Relaxed structures: Fm-3m LiCl(100) on I-42m Ag2ZnSnS4(001)

9 cells of LiCl(100) on 4 of Ag2ZnSnS4(001), with [01-1] along [100]; the film is strained by +1.1% and +1.1% in the plane and −0.5% along its normal. The learned potential PET-MAD placed the film on the substrate, for up to three pairs of terminations. DFT then relaxed up to 6 Å on each side of the interface, with the rest of the substrate held and the rest of the film rigid, and the same atoms of each slab alone.

The interface (32 Ag, 72 Cl, 72 Li, 64 S, 16 Sn and 16 Zn atoms), relaxed in r2SCAN+rVV10:
272
Lattice="10.9014 0 0 0 10.9014 0 0 0 56" pbc="T T F"
Ag 2.716 0.005 6.695
Ag 8.167 0.005 6.695
Ag 2.716 5.455 6.695
Ag 8.167 5.455 6.695
S 1.13 1.625 7.107
S 6.581 1.625 7.107
S 4.308 3.839 7.102
S 9.759 3.839 7.102
S 1.13 7.076 7.107
S 6.581 7.076 7.107
S 4.308 9.29 7.102
S 9.759 9.29 7.102
Zn 2.724 2.728 8.494
Zn 8.174 2.728 8.494
Zn 2.724 8.179 8.494
Zn 8.174 8.179 8.494
Sn 5.448 0.004 8.552
Sn 10.899 0.004 8.552
Sn 5.448 5.455 8.552
Sn 10.899 5.455 8.552
S 4.025 1.396 9.942
S 9.476 1.396 9.942
S 1.422 4.066 9.941
S 6.872 4.066 9.941
S 4.025 6.847 9.942
S 9.476 6.847 9.942
S 1.422 9.516 9.941
S 6.872 9.516 9.941
Ag 2.725 0 11.583
Ag 8.176 0 11.583
Ag 0 2.725 11.583
Ag 5.451 2.725 11.583
Ag 2.725 5.451 11.583
Ag 8.176 5.451 11.583
Ag 0 8.176 11.583
Ag 5.451 8.176 11.583
S 1.328 1.328 13.222
S 6.779 1.328 13.222
S 4.122 4.122 13.222
S 9.573 4.122 13.222
S 1.328 6.779 13.222
S 6.779 6.779 13.222
S 4.122 9.573 13.222
S 9.573 9.573 13.222
Zn 0 0 14.621
Zn 5.451 0 14.621
Sn 2.725 2.725 14.621
Sn 8.176 2.725 14.621
Zn 0 5.451 14.621
Zn 5.451 5.451 14.621
Sn 2.725 8.176 14.621
Sn 8.176 8.176 14.621
S 4.122 1.328 16.02
S 9.573 1.328 16.02
S 1.328 4.122 16.02
S 6.779 4.122 16.02
S 4.122 6.779 16.02
S 9.573 6.779 16.02
S 1.328 9.573 16.02
S 6.779 9.573 16.02
Ag 2.725 0 17.659
Ag 8.176 0 17.659
Ag 0 2.725 17.659
Ag 5.451 2.725 17.659
Ag 2.725 5.451 17.659
Ag 8.176 5.451 17.659
Ag 0 8.176 17.659
Ag 5.451 8.176 17.659
S 1.397 1.397 19.298
S 6.848 1.397 19.298
S 4.054 4.054 19.298
S 9.504 4.054 19.298
S 1.397 6.848 19.298
S 6.848 6.848 19.298
S 4.054 9.504 19.298
S 9.504 9.504 19.298
Sn 0 0 20.697
Sn 5.451 0 20.697
Zn 2.725 2.725 20.697
Zn 8.176 2.725 20.697
Sn 0 5.451 20.697
Sn 5.451 5.451 20.697
Zn 2.725 8.176 20.697
Zn 8.176 8.176 20.697
S 4.054 1.397 22.096
S 9.504 1.397 22.096
S 1.397 4.054 22.096
S 6.848 4.054 22.096
S 4.054 6.848 22.096
S 9.504 6.848 22.096
S 1.397 9.504 22.096
S 6.848 9.504 22.096
Ag 2.725 0 23.735
Ag 8.176 0 23.735
Ag 0 2.725 23.735
Ag 5.451 2.725 23.735
Ag 2.725 5.451 23.735
Ag 8.176 5.451 23.735
Ag 0 8.176 23.735
Ag 5.451 8.176 23.735
S 1.304 1.349 25.337
S 4.151 9.555 25.34
S 6.777 1.365 25.376
S 4.175 4.14 25.381
S 9.597 4.123 25.418
S 1.28 6.764 25.379
S 6.757 6.779 25.421
S 9.577 9.539 25.371
Sn 2.733 2.734 26.72
Sn 2.721 8.169 26.72
Zn 5.458 0.002 26.762
Zn 10.897 0 26.755
Sn 8.184 2.73 26.809
Sn 8.175 8.172 26.807
Zn 0 5.447 26.873
Zn 5.454 5.454 26.878
S 3.873 1.108 28.12
S 1.583 9.801 28.115
S 9.361 1.091 28.179
S 1.597 4.292 28.206
S 3.851 6.608 28.209
S 7 9.81 28.182
S 7.013 4.309 28.276
S 9.349 6.597 28.273
Ag 0.147 2.563 28.874
Ag 5.431 2.699 28.882
Ag 0.026 8.21 28.874
Ag 5.323 8.32 28.857
Cl 0.98 1.815 31.483
Cl 4.638 5.453 31.546
Cl 4.604 9.104 31.492
Li 2.792 0.01 31.555
Cl 4.655 1.86 31.567
Cl 8.242 1.852 31.579
Li 2.782 3.711 31.623
Cl 0.946 5.468 31.553
Cl 8.245 5.463 31.639
Li 2.797 7.214 31.617
Cl 0.933 9.055 31.569
Cl 8.252 9.076 31.572
Li 6.499 0.008 31.656
Li 9.996 0.013 31.662
Li 6.494 3.7 31.701
Li 10.002 3.703 31.743
Li 6.487 7.23 31.735
Li 9.999 7.225 31.718
Cl 2.794 0.011 34.065
Cl 6.422 0.004 34.107
Cl 10.069 0.018 34.108
Li 0.987 1.82 34.095
Li 4.618 1.836 34.087
Li 8.237 1.828 34.085
Cl 2.787 3.64 34.092
Cl 6.427 3.648 34.141
Cl 10.078 3.633 34.135
Li 0.983 5.47 34.078
Li 4.607 5.454 34.074
Li 8.242 5.462 34.123
Cl 2.802 7.28 34.093
Cl 6.413 7.291 34.131
Cl 10.06 7.276 34.146
Li 0.973 9.086 34.084
Li 4.6 9.102 34.094
Li 8.252 9.098 34.085
Li 2.794 0.011 36.632
Li 6.428 0.011 36.632
Li 10.062 0.011 36.632
Cl 0.977 1.828 36.632
Cl 4.611 1.828 36.632
Cl 8.245 1.828 36.632
Li 2.794 3.644 36.632
Li 6.428 3.644 36.632
Li 10.062 3.644 36.632
Cl 0.977 5.461 36.632
Cl 4.611 5.461 36.632
Cl 8.245 5.461 36.632
Li 2.794 7.278 36.632
Li 6.428 7.278 36.632
Li 10.062 7.278 36.632
Cl 0.977 9.095 36.632
Cl 4.611 9.095 36.632
Cl 8.245 9.095 36.632
Cl 2.794 0.011 39.16
Cl 6.428 0.011 39.16
Cl 10.062 0.011 39.16
Li 0.977 1.828 39.16
Li 4.611 1.828 39.16
Li 8.245 1.828 39.16
Cl 2.794 3.644 39.16
Cl 6.428 3.644 39.16
Cl 10.062 3.644 39.16
Li 0.977 5.461 39.16
Li 4.611 5.461 39.16
Li 8.245 5.461 39.16
Cl 2.794 7.278 39.16
Cl 6.428 7.278 39.16
Cl 10.062 7.278 39.16
Li 0.977 9.095 39.16
Li 4.611 9.095 39.16
Li 8.245 9.095 39.16
Li 2.794 0.011 41.688
Li 6.428 0.011 41.688
Li 10.062 0.011 41.688
Cl 0.977 1.828 41.688
Cl 4.611 1.828 41.688
Cl 8.245 1.828 41.688
Li 2.794 3.644 41.688
Li 6.428 3.644 41.688
Li 10.062 3.644 41.688
Cl 0.977 5.461 41.688
Cl 4.611 5.461 41.688
Cl 8.245 5.461 41.688
Li 2.794 7.278 41.688
Li 6.428 7.278 41.688
Li 10.062 7.278 41.688
Cl 0.977 9.095 41.688
Cl 4.611 9.095 41.688
Cl 8.245 9.095 41.688
Cl 2.794 0.011 44.216
Cl 6.428 0.011 44.216
Cl 10.062 0.011 44.216
Li 0.977 1.828 44.216
Li 4.611 1.828 44.216
Li 8.245 1.828 44.216
Cl 2.794 3.644 44.216
Cl 6.428 3.644 44.216
Cl 10.062 3.644 44.216
Li 0.977 5.461 44.216
Li 4.611 5.461 44.216
Li 8.245 5.461 44.216
Cl 2.794 7.278 44.216
Cl 6.428 7.278 44.216
Cl 10.062 7.278 44.216
Li 0.977 9.095 44.216
Li 4.611 9.095 44.216
Li 8.245 9.095 44.216
Cl 0.977 1.825 46.716
Cl 4.611 1.825 46.716
Cl 8.244 1.825 46.716
Cl 0.977 5.459 46.716
Cl 4.611 5.459 46.716
Cl 8.244 5.459 46.716
Cl 0.977 9.093 46.716
Cl 4.611 9.093 46.716
Cl 8.244 9.093 46.716
Li 2.804 0.018 46.781
Li 6.438 0.018 46.781
Li 10.072 0.018 46.781
Li 2.804 3.652 46.781
Li 6.438 3.652 46.781
Li 10.072 3.652 46.781
Li 2.804 7.285 46.781
Li 6.438 7.285 46.781
Li 10.072 7.285 46.781
Li 0.98 1.831 49.132
Li 4.614 1.831 49.132
Li 8.248 1.831 49.132
Li 0.98 5.465 49.132
Li 4.614 5.465 49.132
Li 8.248 5.465 49.132
Li 0.98 9.099 49.132
Li 4.614 9.099 49.132
Li 8.248 9.099 49.132
Cl 2.797 0.008 49.306
Cl 6.431 0.008 49.306
Cl 10.065 0.008 49.306
Cl 2.797 3.642 49.306
Cl 6.431 3.642 49.306
Cl 10.065 3.642 49.306
Cl 2.797 7.276 49.306
Cl 6.431 7.276 49.306
Cl 10.065 7.276 49.306

The strained slab of Fm-3m LiCl(100) alone (72 Cl and 72 Li atoms), relaxed in r2SCAN+rVV10:
144
Lattice="10.9014 0 0 0 10.9014 0 0 0 32" pbc="T T F"
Cl 0.985 1.821 7.121
Cl 4.62 1.83 7.119
Cl 8.256 1.83 7.12
Cl 0.978 5.454 7.12
Cl 4.616 5.461 7.119
Cl 8.249 5.467 7.116
Cl 0.978 9.085 7.119
Cl 4.613 9.097 7.12
Cl 8.243 9.1 7.119
Li 2.805 0.019 7.301
Li 6.443 0.013 7.302
Li 10.064 0.018 7.299
Li 6.427 3.646 7.303
Li 2.783 3.655 7.301
Li 10.063 3.664 7.303
Li 2.799 7.289 7.302
Li 6.43 7.277 7.303
Li 10.053 7.283 7.305
Li 0.983 1.829 9.636
Li 4.615 1.835 9.631
Li 8.249 1.833 9.637
Li 0.984 5.467 9.64
Li 4.611 5.468 9.638
Li 8.249 5.467 9.649
Li 0.975 9.103 9.63
Li 4.608 9.1 9.637
Li 8.243 9.107 9.643
Cl 2.799 0.01 9.709
Cl 6.435 0.013 9.709
Cl 10.067 0.01 9.708
Cl 2.799 3.644 9.708
Cl 6.436 3.648 9.709
Cl 10.066 3.644 9.709
Cl 2.799 7.275 9.709
Cl 6.432 7.281 9.709
Cl 10.062 7.276 9.71
Li 2.798 0.013 12.21
Li 6.432 0.013 12.21
Li 10.066 0.013 12.21
Cl 0.981 1.83 12.21
Cl 4.615 1.83 12.21
Cl 8.249 1.83 12.21
Li 2.798 3.647 12.21
Li 6.432 3.647 12.21
Li 10.066 3.647 12.21
Cl 0.981 5.464 12.21
Cl 4.615 5.464 12.21
Cl 8.249 5.464 12.21
Li 2.798 7.281 12.21
Li 6.432 7.281 12.21
Li 10.066 7.281 12.21
Cl 0.981 9.098 12.21
Cl 4.615 9.098 12.21
Cl 8.249 9.098 12.21
Cl 2.798 0.013 14.738
Cl 6.432 0.013 14.738
Cl 10.066 0.013 14.738
Li 0.981 1.83 14.738
Li 4.615 1.83 14.738
Li 8.249 1.83 14.738
Cl 2.798 3.647 14.738
Cl 6.432 3.647 14.738
Cl 10.066 3.647 14.738
Li 0.981 5.464 14.738
Li 4.615 5.464 14.738
Li 8.249 5.464 14.738
Cl 2.798 7.281 14.738
Cl 6.432 7.281 14.738
Cl 10.066 7.281 14.738
Li 0.981 9.098 14.738
Li 4.615 9.098 14.738
Li 8.249 9.098 14.738
Li 2.798 0.013 17.266
Li 6.432 0.013 17.266
Li 10.066 0.013 17.266
Cl 0.981 1.83 17.266
Cl 4.615 1.83 17.266
Cl 8.249 1.83 17.266
Li 2.798 3.647 17.266
Li 6.432 3.647 17.266
Li 10.066 3.647 17.266
Cl 0.981 5.464 17.266
Cl 4.615 5.464 17.266
Cl 8.249 5.464 17.266
Li 2.798 7.281 17.266
Li 6.432 7.281 17.266
Li 10.066 7.281 17.266
Cl 0.981 9.098 17.266
Cl 4.615 9.098 17.266
Cl 8.249 9.098 17.266
Cl 2.798 0.013 19.794
Cl 6.432 0.013 19.794
Cl 10.066 0.013 19.794
Li 0.981 1.83 19.794
Li 4.615 1.83 19.794
Li 8.249 1.83 19.794
Cl 2.798 3.647 19.794
Cl 6.432 3.647 19.794
Cl 10.066 3.647 19.794
Li 0.981 5.464 19.794
Li 4.615 5.464 19.794
Li 8.249 5.464 19.794
Cl 2.798 7.281 19.794
Cl 6.432 7.281 19.794
Cl 10.066 7.281 19.794
Li 0.981 9.098 19.794
Li 4.615 9.098 19.794
Li 8.249 9.098 19.794
Cl 0.981 1.827 22.294
Cl 4.615 1.827 22.294
Cl 8.248 1.827 22.294
Cl 0.981 5.461 22.294
Cl 4.615 5.461 22.294
Cl 8.248 5.461 22.294
Cl 0.981 9.095 22.294
Cl 4.615 9.095 22.294
Cl 8.248 9.095 22.294
Li 2.808 0.02 22.359
Li 6.442 0.02 22.359
Li 10.076 0.02 22.359
Li 2.808 3.654 22.359
Li 6.442 3.654 22.359
Li 10.076 3.654 22.359
Li 2.808 7.288 22.359
Li 6.442 7.288 22.359
Li 10.076 7.288 22.359
Li 0.984 1.834 24.71
Li 4.618 1.834 24.71
Li 8.252 1.834 24.71
Li 0.984 5.467 24.71
Li 4.618 5.467 24.71
Li 8.252 5.467 24.71
Li 0.984 9.101 24.71
Li 4.618 9.101 24.71
Li 8.252 9.101 24.71
Cl 2.801 0.011 24.884
Cl 6.435 0.011 24.884
Cl 10.069 0.011 24.884
Cl 2.801 3.644 24.884
Cl 6.435 3.644 24.884
Cl 10.069 3.644 24.884
Cl 2.801 7.278 24.884
Cl 6.435 7.278 24.884
Cl 10.069 7.278 24.884
